Relaxed structures: R-3m CdCl2(0001) on P21/m TiS3(001)

5 cells of CdCl2(0001) on 4 of TiS3(001), with [10-10] along [010]; the film is strained by +3.9% and +2.3% in the plane and −3.0% along its normal. The learned potential PET-MAD placed the film on the substrate, for up to three pairs of terminations. DFT then relaxed up to 6 Å on each side of the interface, with the rest of the substrate held and the rest of the film rigid, and the same atoms of each slab alone.

The interface (20 Cd, 40 Cl, 72 S and 24 Ti atoms), relaxed in r2SCAN+rVV10:
156
Lattice="-6.8057 0 0 -3.4028 -9.9758 0 0 0 60.48" pbc="T T F"
S -9.364 -8.056 7.279
S -5.961 -8.056 7.279
S -5.95 -5.1 7.275
S -2.547 -5.1 7.275
S -5.961 -3.068 7.279
S -2.558 -3.068 7.279
S -5.95 -0.112 7.275
S -2.547 -0.112 7.275
Ti -7.656 -9.071 8.775
Ti -4.253 -9.071 8.775
Ti -7.656 -4.083 8.775
Ti -4.253 -4.083 8.775
S -7.656 -6.577 9.675
S -4.253 -6.577 9.675
S -4.253 -1.589 9.675
S -0.85 -1.589 9.675
S -9.357 -9.076 10.539
S -5.954 -9.076 10.539
S -5.954 -4.088 10.539
S -2.551 -4.088 10.539
Ti -5.955 -6.582 11.434
Ti -2.552 -6.582 11.434
Ti -5.955 -1.594 11.434
Ti -2.552 -1.594 11.434
S -7.656 -7.607 12.923
S -4.253 -7.607 12.923
S -7.656 -2.619 12.923
S -4.253 -2.619 12.923
S -7.656 -5.578 12.951
S -4.253 -5.578 12.951
S -4.253 -0.59 12.951
S -0.851 -0.59 12.951
S -9.358 -8.945 15.985
S -5.955 -8.945 15.985
S -5.955 -6.916 16.012
S -2.552 -6.916 16.012
S -5.955 -3.958 15.985
S -2.552 -3.958 15.985
S -5.955 -1.928 16.012
S -2.552 -1.928 16.012
Ti -7.656 -7.941 17.501
Ti -4.253 -7.941 17.501
Ti -7.656 -2.954 17.501
Ti -4.253 -2.954 17.501
S -7.656 -5.444 18.398
S -4.253 -5.444 18.398
S -4.253 -0.456 18.398
S -0.851 -0.456 18.398
S -9.358 -7.942 19.274
S -5.955 -7.942 19.274
S -5.955 -2.954 19.274
S -2.552 -2.954 19.274
Ti -5.955 -5.445 20.171
Ti -2.552 -5.445 20.171
Ti -5.955 -0.457 20.171
Ti -2.552 -0.457 20.171
S -7.656 -9.429 21.687
S -4.253 -9.429 21.687
S -7.656 -6.47 21.66
S -4.253 -6.47 21.66
S -7.656 -4.441 21.687
S -4.253 -4.441 21.687
S -4.253 -1.482 21.66
S -0.851 -1.482 21.66
S -9.358 -7.809 24.722
S -5.955 -7.809 24.722
S -5.955 -5.779 24.749
S -2.552 -5.779 24.749
S -5.955 -2.821 24.722
S -2.552 -2.821 24.722
S -5.955 -0.791 24.749
S -2.552 -0.791 24.749
Ti -7.656 -6.805 26.238
Ti -4.253 -6.805 26.238
Ti -4.253 -1.817 26.238
Ti -0.851 -1.817 26.238
S -7.656 -9.297 27.131
S -4.253 -9.297 27.131
S -7.655 -4.309 27.13
S -4.255 -4.309 27.13
S -5.955 -6.806 28.008
S -2.552 -6.805 28.009
S -5.955 -1.817 28.008
S -2.552 -1.818 28.008
Ti -9.358 -9.292 28.901
Ti -5.955 -9.304 28.901
Ti -5.955 -4.31 28.902
Ti -2.553 -4.311 28.9
S -7.645 -8.283 30.404
S -4.266 -8.281 30.4
S -7.659 -5.329 30.4
S -4.25 -5.329 30.4
S -7.663 -3.294 30.401
S -4.25 -3.294 30.402
S -4.265 -0.342 30.397
S -0.837 -0.34 30.402
Cl -9.377 -8.36 33.518
Cl -5.974 -6.365 33.497
Cl -2.573 -4.36 33.509
Cl -5.973 -2.357 33.501
Cl -2.57 -0.364 33.518
Cd -7.111 -8.349 34.882
Cd -3.712 -6.359 34.869
Cd -7.107 -4.361 34.861
Cd -3.711 -2.363 34.872
Cd -0.305 -0.374 34.885
Cl -4.844 -8.347 36.249
Cl -8.247 -6.352 36.238
Cl -4.847 -4.362 36.235
Cl -1.441 -2.371 36.241
Cl -4.842 -0.374 36.25
Cl -7.145 -8.351 39.127
Cl -3.742 -6.356 39.127
Cl -7.145 -4.361 39.127
Cl -3.742 -2.366 39.127
Cl -0.339 -0.371 39.127
Cd -4.877 -8.351 40.505
Cd -8.28 -6.356 40.505
Cd -4.877 -4.361 40.505
Cd -1.474 -2.366 40.505
Cd -4.877 -0.371 40.505
Cl -9.415 -8.351 41.882
Cl -6.012 -6.356 41.882
Cl -2.61 -4.361 41.882
Cl -6.012 -2.366 41.882
Cl -2.61 -0.37 41.882
Cl -4.876 -8.351 44.743
Cl -8.279 -6.356 44.743
Cl -4.876 -4.361 44.743
Cl -1.473 -2.366 44.743
Cl -4.876 -0.371 44.743
Cd -9.415 -8.351 46.121
Cd -6.012 -6.356 46.121
Cd -2.609 -4.361 46.121
Cd -6.012 -2.366 46.121
Cd -2.609 -0.371 46.121
Cl -7.147 -8.351 47.499
Cl -3.744 -6.356 47.499
Cl -7.147 -4.361 47.499
Cl -3.744 -2.366 47.499
Cl -0.341 -0.37 47.499
Cl -9.446 -8.351 50.424
Cl -6.043 -6.356 50.424
Cl -2.64 -4.361 50.424
Cl -6.043 -2.366 50.424
Cl -2.64 -0.37 50.424
Cd -7.18 -8.352 51.798
Cd -3.777 -6.357 51.798
Cd -7.18 -4.361 51.798
Cd -3.777 -2.366 51.798
Cd -0.374 -0.371 51.798
Cl -4.915 -8.353 53.18
Cl -8.318 -6.357 53.18
Cl -4.915 -4.362 53.18
Cl -1.513 -2.367 53.18
Cl -4.915 -0.372 53.18

The strained slab of R-3m CdCl2(0001) alone (20 Cd and 40 Cl atoms), relaxed in r2SCAN+rVV10:
60
Lattice="-6.8057 0 0 -3.4028 -9.9758 0 0 0 33.6" pbc="T T F"
Cl -9.384 -8.348 6.933
Cl -5.981 -6.353 6.933
Cl -2.579 -4.358 6.933
Cl -5.981 -2.363 6.933
Cl -2.578 -0.368 6.933
Cd -7.117 -8.348 8.315
Cd -3.714 -6.353 8.315
Cd -7.117 -4.358 8.315
Cd -3.714 -2.363 8.315
Cd -0.311 -0.368 8.315
Cl -4.851 -8.35 9.689
Cl -8.254 -6.355 9.689
Cl -4.851 -4.359 9.689
Cl -1.448 -2.364 9.689
Cl -4.851 -0.369 9.689
Cl -7.146 -8.351 12.614
Cl -3.744 -6.356 12.614
Cl -7.146 -4.361 12.614
Cl -3.744 -2.366 12.614
Cl -0.341 -0.37 12.614
Cd -4.879 -8.351 13.992
Cd -8.282 -6.356 13.992
Cd -4.879 -4.361 13.992
Cd -1.476 -2.366 13.992
Cd -4.879 -0.371 13.992
Cl -9.417 -8.351 15.37
Cl -6.014 -6.356 15.37
Cl -2.611 -4.361 15.37
Cl -6.014 -2.365 15.37
Cl -2.611 -0.37 15.37
Cl -4.878 -8.351 18.23
Cl -8.281 -6.356 18.23
Cl -4.878 -4.361 18.23
Cl -1.475 -2.366 18.23
Cl -4.878 -0.37 18.23
Cd -9.416 -8.351 19.609
Cd -6.013 -6.356 19.609
Cd -2.61 -4.361 19.609
Cd -6.013 -2.366 19.609
Cd -2.61 -0.371 19.609
Cl -7.148 -8.351 20.986
Cl -3.745 -6.356 20.986
Cl -7.148 -4.361 20.986
Cl -3.745 -2.365 20.986
Cl -0.343 -0.37 20.986
Cl -9.447 -8.351 23.912
Cl -6.045 -6.356 23.912
Cl -2.642 -4.361 23.912
Cl -6.045 -2.365 23.912
Cl -2.642 -0.37 23.912
Cd -7.181 -8.352 25.285
Cd -3.778 -6.356 25.285
Cd -7.181 -4.361 25.285
Cd -3.778 -2.366 25.285
Cd -0.376 -0.371 25.285
Cl -4.917 -8.352 26.667
Cl -8.32 -6.357 26.667
Cl -4.917 -4.362 26.667
Cl -1.514 -2.367 26.667
Cl -4.917 -0.372 26.667
